Relaxed point defects in SiO2 (C2/c)

Each is one defect in a periodic cell, named by the atoms that it adds and removes. Nearby atoms may have rearranged, and its site needn't be the most stable one. Unless it was free, the lattice is the bulk crystal's, which may come from another functional.

One interstitial Li atom (LiO96Si48, charge +1), loosely relaxed in r2SCAN:
145
Lattice="5.4785 -9.7343 -6.7682 -5.4785 -9.7343 6.7682 -13.7856 0 -0.0367" pbc="T T T"
Si -6.823 -8.486 -5.764
Si 0.052 -10.943 -5.748
O -1.531 -11.102 -5.503
O 0.488 -9.41 -5.511
O -8.425 -8.595 -5.515
Li 4.109 -12.054 -5.075
Si -2.784 -12.034 -5.094
Si 4.11 -9.489 -5.075
O 0.916 -11.844 -4.692
O -4.037 -11.102 -4.685
O -6.056 -9.409 -4.678
O 2.857 -8.597 -4.672
O 0.813 -6.959 -4.645
Si -5.62 -10.943 -4.441
Si 1.255 -8.486 -4.425
O -2.323 -12.964 -3.857
O -9.3 -10.556 -3.913
O -2.312 -8.101 -3.876
O -9.209 -5.65 -3.885
O -5.984 -6.516 -2.95
O 0.951 -13.828 -2.942
O -5.992 -11.382 -2.938
O 0.915 -8.952 -2.924
Si -2.703 -13.409 -2.354
Si -2.7 -8.565 -2.383
Si -9.582 -6.096 -2.383
Si -2.695 -3.667 -2.356
Si -9.599 -15.875 -2.339
Si -9.602 -10.953 -2.341
O -9.142 -12.491 -2.174
O -4.289 -8.408 -2.162
O -9.148 -7.637 -2.163
O -11.174 -5.953 -2.158
O -11.187 -15.717 -2.149
O -2.266 -14.945 -2.13
O -4.296 -13.263 -2.146
O -11.186 -10.824 -2.139
O -2.266 -10.098 -2.145
O -2.245 -5.196 -2.122
O -4.283 -3.533 -2.138
Si -12.412 -14.762 -1.721
Si -5.526 -12.324 -1.705
Si 1.356 -9.882 -1.678
Si -5.514 -7.458 -1.724
Si 1.366 -5.028 -1.7
Si -5.521 -2.59 -1.716
O -1.897 -17.371 -1.256
O 0.129 -15.688 -1.263
O -8.801 -14.93 -1.297
O -6.763 -13.268 -1.283
O -1.898 -12.518 -1.266
O 0.128 -10.831 -1.261
O -8.77 -10.052 -1.308
O -6.751 -8.39 -1.281
O -1.887 -7.666 -1.306
O 0.142 -5.984 -1.274
O -8.78 -5.211 -1.29
O -6.75 -3.53 -1.275
O -1.905 -2.757 -1.245
Si -8.351 -13.401 -1.063
Si -8.339 -8.512 -1.063
Si -1.446 -6.141 -1.082
Si -8.343 -3.675 -1.066
Si -1.463 -15.83 -1.037
Si -1.466 -10.981 -1.042
O -11.963 -18.686 -0.496
O -5.063 -16.25 -0.47
O -11.953 -13.81 -0.502
O -5.061 -11.388 -0.475
O -11.96 -8.941 -0.493
O -5.048 -6.525 -0.488
O -11.998 -4.094 -0.48
O -5.055 -1.647 -0.484
O -8.732 -12.937 0.432
O -8.724 -8.075 0.438
O -1.818 -5.742 0.445
O -8.722 -3.23 0.437
O -8.733 -17.836 0.456
O -1.835 -15.384 0.465
O -1.837 -10.522 0.458
O -1.743 -0.824 0.495
Si -5.448 -15.788 1.025
Si -12.327 -13.36 1.005
Si -5.435 -10.932 1.026
Si -12.333 -8.5 1.015
Si -5.433 -6.081 1.011
Si -12.333 -3.659 1.025
O -11.859 -16.693 1.224
O -7.039 -15.934 1.234
O -13.919 -13.503 1.218
O -11.887 -11.825 1.227
O -7.028 -11.069 1.24
O -4.996 -9.396 1.249
O -13.925 -8.641 1.223
O -11.899 -6.962 1.242
O -7.024 -6.204 1.236
O -4.978 -4.544 1.232
O -5.002 -14.257 1.257
O -13.959 -3.801 1.276
O -11.961 -2.11 1.27
Si -8.262 -16.884 1.674
Si -1.369 -14.439 1.692
Si -8.262 -12.007 1.674
Si -1.369 -9.589 1.692
Si -8.262 -7.139 1.675
Si -1.369 -4.861 1.692
O -9.486 -15.935 2.115
O -11.523 -14.257 2.09
O -2.606 -13.504 2.129
O -4.637 -11.825 2.119
O -9.496 -11.069 2.108
O -11.528 -9.396 2.098
O -2.6 -8.641 2.125
O -4.625 -6.962 2.105
O -9.501 -6.205 2.113
O -11.547 -4.544 2.115
O -2.565 -3.802 2.072
Si -11.077 -15.788 2.322
Si -4.197 -13.36 2.342
Si -11.09 -10.932 2.321
Si -4.191 -8.5 2.333
Si -11.091 -6.082 2.336
Si -4.192 -3.659 2.321
O -7.792 -12.936 2.917
O -14.687 -10.522 2.891
O -7.8 -8.075 2.912
O -14.704 -5.741 2.903
O -4.572 -13.811 3.848
O -11.465 -11.389 3.822
O -4.565 -8.941 3.84
O -11.477 -6.525 3.835
Si -15.059 -10.98 4.39
Si -8.185 -8.512 4.412
O -14.627 -12.517 4.614
O -16.652 -10.831 4.609
O -9.773 -8.389 4.629
O -7.756 -10.052 4.659
O -14.637 -7.666 4.654
Si -17.881 -9.882 5.026
Si -11.01 -7.457 5.071
O -5.338 -10.825 5.486
O -14.259 -10.098 5.493
O -12.235 -8.408 5.51
Si -6.923 -10.954 5.69
Si -13.823 -8.565 5.731
